Relaxed point defects in InLuS2 (R-3m)

Each is one defect in a periodic cell, named by the atoms that it adds and removes. Nearby atoms may have rearranged, and its site needn't be the most stable one. Unless it was free, the lattice is the bulk crystal's, which may come from another functional.

One S vacancy (In16Lu16S31), relaxed in r2SCAN+rVV10:
63
Lattice="7.7216 -4.458 -7.4719 0 8.9161 -7.4719 0 0 22.4157" pbc="T T T"
In 5.814 -0.992 -7.492
In 2.048 5.531 -7.492
In 3.953 2.283 -7.12
S 5.812 -3.355 -5.229
S 3.861 0.035 -5.169
S 1.961 3.326 -5.169
S 0 6.711 -5.229
S 5.761 3.326 -5.136
Lu 1.922 1.11 -3.672
Lu 5.797 1.137 -3.68
Lu 3.883 4.452 -3.68
S 5.807 -1.175 -2.274
S 1.886 5.616 -2.274
S 3.859 2.228 -2.165
In 6.107 -3.526 -0.635
In 0 7.052 -0.635
In 5.818 3.359 -0.082
In 3.956 -0.081 -0.02
In 0 0 0.018
In 1.908 3.466 -0.02
S 1.91 1.103 2.242
S 3.901 -2.252 2.277
S 5.822 1.097 2.303
S 0 4.504 2.277
S 3.86 4.494 2.303
Lu 2.011 -1.161 3.611
Lu 0 2.322 3.611
Lu 3.862 2.23 3.714
Lu 5.808 -1.131 3.792
Lu 1.925 5.595 3.792
S 3.801 0.016 5.198
S 1.915 3.283 5.198
S 5.809 -3.354 5.268
S 5.757 3.324 5.267
S 0 6.707 5.268
In 1.614 0.932 6.837
In 5.674 1.073 7.452
In 3.766 4.377 7.452
In 3.768 -2.176 7.823
In 0 4.351 7.823
S 3.821 2.206 9.749
S 1.96 -1.132 9.807
S 5.76 -1.132 9.775
S 0 2.264 9.807
S 1.9 5.555 9.775
Lu 5.711 3.297 11.083
Lu 0 0 11.207
Lu 5.8 -3.348 11.272
Lu 3.838 -0.006 11.264
Lu 1.914 3.327 11.264
Lu 0 6.697 11.272
S 1.913 1.104 12.74
S 5.835 1.158 12.67
S 3.921 4.475 12.67
S 3.863 -2.23 12.778
S 0 4.46 12.778
In 1.903 -1.099 14.862
In 0 2.198 14.862
S 0 0 17.292
Lu 3.859 -2.228 18.658
Lu 0 4.456 18.658
S 1.965 -1.134 20.211
S 0 2.268 20.211
